Relaxed structures: P-3m1 CaO2H2(0001) on P42/mnm TiO2(100)

5 cells of CaO2H2(0001) on 4 of TiO2(100), with [1-100] along [001]; the film is strained by +2.7% and −4.4% in the plane and +0.7% along its normal. The learned potential PET-MAD placed the film on the substrate, for up to three pairs of terminations. DFT then relaxed up to 6 Å on each side of the interface, with the rest of the substrate held and the rest of the film rigid, and the same atoms of each slab alone.

The interface (20 Ca, 40 H, 104 O and 32 Ti atoms), relaxed in r2SCAN+rVV10:
196
Lattice="-5.9148 0 0 -2.9574 -9.175 0 0 0 51.84" pbc="T T F"
O -5.917 -7.46 6.763
O -2.959 -7.46 6.763
O -5.917 -2.873 6.763
O -2.959 -2.873 6.763
Ti -7.397 -6.964 7.737
Ti -4.44 -6.964 7.737
Ti -4.44 -2.377 7.737
Ti -1.482 -2.377 7.737
O -5.912 -5.762 8.519
O -2.955 -5.762 8.519
O -5.912 -1.175 8.519
O -2.955 -1.175 8.519
O -7.393 -8.17 9.106
O -4.435 -8.17 9.106
O -4.435 -3.583 9.106
O -1.478 -3.583 9.106
Ti -5.925 -4.62 9.979
Ti -2.967 -4.62 9.979
Ti -5.925 -0.033 9.979
Ti -2.967 -0.033 9.979
O -7.394 -5.435 10.874
O -4.437 -5.435 10.874
O -4.437 -0.848 10.874
O -1.479 -0.848 10.874
O -5.914 -7.725 11.388
O -2.957 -7.725 11.388
O -5.914 -3.138 11.388
O -2.957 -3.138 11.388
Ti -7.393 -6.881 12.293
Ti -4.436 -6.881 12.293
Ti -4.436 -2.294 12.293
Ti -1.479 -2.294 12.293
O -5.915 -5.983 13.191
O -2.957 -5.983 13.191
O -5.915 -1.396 13.191
O -2.957 -1.396 13.191
O -7.393 -8.277 13.688
O -4.436 -8.277 13.688
O -4.436 -3.689 13.688
O -1.479 -3.689 13.688
Ti -5.915 -4.588 14.586
Ti -2.957 -4.588 14.586
Ti -2.957 0 14.586
Ti 0 0 14.586
O -7.394 -5.485 15.484
O -4.436 -5.485 15.484
O -4.436 -0.898 15.484
O -1.479 -0.898 15.484
O -5.915 -7.779 15.982
O -2.957 -7.779 15.982
O -5.915 -3.192 15.982
O -2.957 -3.192 15.982
Ti -7.393 -6.881 16.88
Ti -4.436 -6.881 16.88
Ti -4.436 -2.294 16.88
Ti -1.479 -2.294 16.88
O -5.915 -5.983 17.778
O -2.957 -5.983 17.778
O -5.915 -1.396 17.778
O -2.957 -1.396 17.778
O -7.393 -8.277 18.276
O -4.436 -8.277 18.276
O -4.436 -3.689 18.276
O -1.479 -3.689 18.276
Ti -5.915 -4.588 19.174
Ti -2.957 -4.588 19.174
Ti -2.957 0 19.174
Ti 0 0 19.174
O -7.393 -5.445 20.073
O -4.436 -5.445 20.072
O -4.436 -0.857 20.075
O -1.478 -0.859 20.074
O -5.915 -7.741 20.597
O -2.955 -7.74 20.597
O -5.912 -3.155 20.602
O -2.957 -3.155 20.602
Ti -7.392 -6.906 21.485
Ti -4.435 -6.905 21.485
Ti -4.434 -2.32 21.493
Ti -1.477 -2.32 21.488
O -5.915 -5.866 22.342
O -2.955 -5.866 22.344
O -2.951 -1.278 22.347
O -5.916 -1.279 22.352
O -4.432 -8.062 22.939
O -7.39 -8.058 22.953
O -4.433 -3.472 22.954
O -1.479 -3.473 22.952
Ti -5.916 -4.668 23.725
Ti -2.954 -4.671 23.728
Ti -5.908 -0.074 23.73
Ti -2.951 -0.073 23.721
O -7.391 -5.201 24.687
O -4.439 -5.214 24.672
O -4.429 -0.623 24.672
O -1.476 -0.579 24.705
H -6.782 -6.369 26.42
H -4.05 -8.539 26.518
H -4.001 -4.84 26.517
H -0.89 -2.54 26.452
H -3.862 -1.041 26.504
O -3.728 -8.359 27.404
O -6.644 -6.541 27.355
O -3.74 -4.671 27.425
O -6.654 -2.816 27.359
O -3.683 -1.029 27.447
Ca -7.62 -8.351 28.5
Ca -1.703 -4.68 28.462
Ca -4.67 -6.519 28.566
Ca -4.663 -2.844 28.561
Ca -1.708 -1.016 28.611
O -5.619 -8.34 29.721
O -2.625 -6.512 29.667
O -5.629 -4.677 29.699
O -2.631 -2.877 29.702
O -5.59 -1.001 29.725
H -2.641 -6.497 30.63
H -5.723 -8.36 30.678
H -5.763 -4.65 30.653
H -2.654 -2.969 30.661
H -5.609 -0.933 30.686
H -3.738 -8.323 31.213
H -6.635 -6.519 31.212
H -3.772 -4.704 31.215
H -6.633 -2.788 31.214
H -3.683 -1.066 31.214
O -3.69 -8.35 32.175
O -6.647 -6.515 32.175
O -3.69 -4.68 32.175
O -6.647 -2.845 32.175
O -3.69 -1.01 32.175
Ca -7.592 -8.35 33.337
Ca -4.635 -6.515 33.337
Ca -1.677 -4.68 33.337
Ca -4.635 -2.845 33.337
Ca -1.677 -1.01 33.337
O -5.58 -8.352 34.498
O -2.623 -6.517 34.498
O -5.581 -4.682 34.498
O -2.623 -2.847 34.498
O -5.58 -1.012 34.498
H -5.6 -8.352 35.465
H -2.643 -6.517 35.465
H -5.6 -4.682 35.465
H -2.643 -2.847 35.465
H -5.6 -1.012 35.465
H -3.668 -8.349 35.971
H -6.626 -6.514 35.971
H -3.668 -4.679 35.971
H -6.626 -2.844 35.971
H -3.668 -1.009 35.971
O -3.69 -8.35 36.938
O -6.647 -6.515 36.938
O -3.69 -4.68 36.938
O -6.647 -2.845 36.938
O -3.69 -1.01 36.938
Ca -7.592 -8.35 38.1
Ca -4.635 -6.515 38.1
Ca -1.677 -4.68 38.1
Ca -4.635 -2.845 38.1
Ca -1.677 -1.01 38.1
O -5.58 -8.352 39.26
O -2.623 -6.517 39.26
O -5.581 -4.682 39.26
O -2.623 -2.847 39.26
O -5.58 -1.012 39.26
H -5.594 -8.351 40.222
H -2.636 -6.516 40.222
H -5.594 -4.681 40.222
H -2.636 -2.846 40.222
H -5.594 -1.011 40.222
H -3.657 -8.352 40.809
H -6.614 -6.517 40.809
H -3.657 -4.682 40.809
H -6.614 -2.847 40.809
H -3.657 -1.012 40.809
O -3.683 -8.35 41.77
O -6.641 -6.515 41.77
O -3.683 -4.68 41.77
O -6.641 -2.845 41.77
O -3.683 -1.01 41.77
Ca -7.572 -8.35 42.93
Ca -4.615 -6.514 42.93
Ca -1.657 -4.679 42.93
Ca -4.615 -2.845 42.93
Ca -1.657 -1.01 42.93
O -5.543 -8.351 44.076
O -2.585 -6.516 44.076
O -5.543 -4.681 44.076
O -2.585 -2.846 44.076
O -5.543 -1.011 44.076
H -5.574 -8.351 45.033
H -2.616 -6.516 45.033
H -5.574 -4.681 45.033
H -2.616 -2.846 45.033
H -5.574 -1.011 45.033

The strained slab of P-3m1 CaO2H2(0001) alone (20 Ca, 40 H and 40 O atoms), relaxed in r2SCAN+rVV10:
100
Lattice="-5.9148 0 0 -2.9574 -9.175 0 0 0 32" pbc="T T F"
H -3.713 -8.344 6.694
H -6.672 -6.515 6.697
H -3.714 -4.678 6.697
H -6.669 -2.851 6.695
H -3.726 -1.011 6.695
O -3.769 -8.343 7.651
O -6.728 -6.51 7.654
O -3.77 -4.674 7.654
O -6.726 -2.841 7.652
O -3.772 -1.005 7.653
Ca -7.655 -8.345 8.801
Ca -4.697 -6.51 8.8
Ca -1.74 -4.675 8.8
Ca -4.698 -2.84 8.802
Ca -1.74 -1.005 8.794
O -5.631 -8.346 9.954
O -2.675 -6.51 9.957
O -5.632 -4.675 9.957
O -2.674 -2.839 9.954
O -5.634 -1.005 9.955
H -5.658 -8.353 10.917
H -2.707 -6.507 10.919
H -5.662 -4.684 10.92
H -2.697 -2.834 10.918
H -5.673 -1.006 10.918
H -3.72 -8.343 11.494
H -6.682 -6.517 11.494
H -3.722 -4.67 11.494
H -6.674 -2.847 11.494
H -3.73 -1.007 11.494
O -3.739 -8.345 12.457
O -6.696 -6.51 12.457
O -3.739 -4.675 12.457
O -6.696 -2.84 12.457
O -3.739 -1.005 12.457
Ca -7.641 -8.345 13.619
Ca -4.684 -6.51 13.619
Ca -1.726 -4.675 13.619
Ca -4.684 -2.84 13.619
Ca -1.726 -1.005 13.619
O -5.629 -8.347 14.78
O -2.672 -6.512 14.78
O -5.629 -4.677 14.78
O -2.672 -2.842 14.78
O -5.629 -1.007 14.78
H -5.649 -8.347 15.746
H -2.692 -6.512 15.746
H -5.649 -4.677 15.746
H -2.692 -2.842 15.746
H -5.649 -1.007 15.746
H -3.717 -8.344 16.253
H -6.674 -6.509 16.253
H -3.717 -4.674 16.253
H -6.674 -2.839 16.253
H -3.717 -1.004 16.253
O -3.739 -8.345 17.22
O -6.696 -6.51 17.22
O -3.739 -4.675 17.22
O -6.696 -2.84 17.22
O -3.739 -1.005 17.22
Ca -7.641 -8.345 18.381
Ca -4.684 -6.51 18.381
Ca -1.726 -4.675 18.381
Ca -4.684 -2.84 18.381
Ca -1.726 -1.005 18.381
O -5.629 -8.347 19.542
O -2.672 -6.512 19.542
O -5.629 -4.677 19.542
O -2.672 -2.842 19.542
O -5.629 -1.007 19.542
H -5.643 -8.346 20.504
H -2.685 -6.511 20.504
H -5.642 -4.676 20.504
H -2.685 -2.841 20.504
H -5.643 -1.006 20.504
H -3.706 -8.347 21.09
H -6.663 -6.511 21.09
H -3.706 -4.676 21.09
H -6.663 -2.842 21.09
H -3.706 -1.007 21.09
O -3.732 -8.344 22.051
O -6.689 -6.509 22.051
O -3.732 -4.674 22.051
O -6.689 -2.839 22.051
O -3.732 -1.004 22.051
Ca -7.621 -8.344 23.212
Ca -4.664 -6.509 23.212
Ca -1.706 -4.674 23.212
Ca -4.664 -2.839 23.212
Ca -1.706 -1.004 23.212
O -5.591 -8.346 24.358
O -2.634 -6.511 24.358
O -5.591 -4.676 24.358
O -2.634 -2.841 24.358
O -5.591 -1.006 24.358
H -5.622 -8.346 25.315
H -2.665 -6.511 25.315
H -5.622 -4.676 25.315
H -2.665 -2.841 25.315
H -5.622 -1.006 25.315
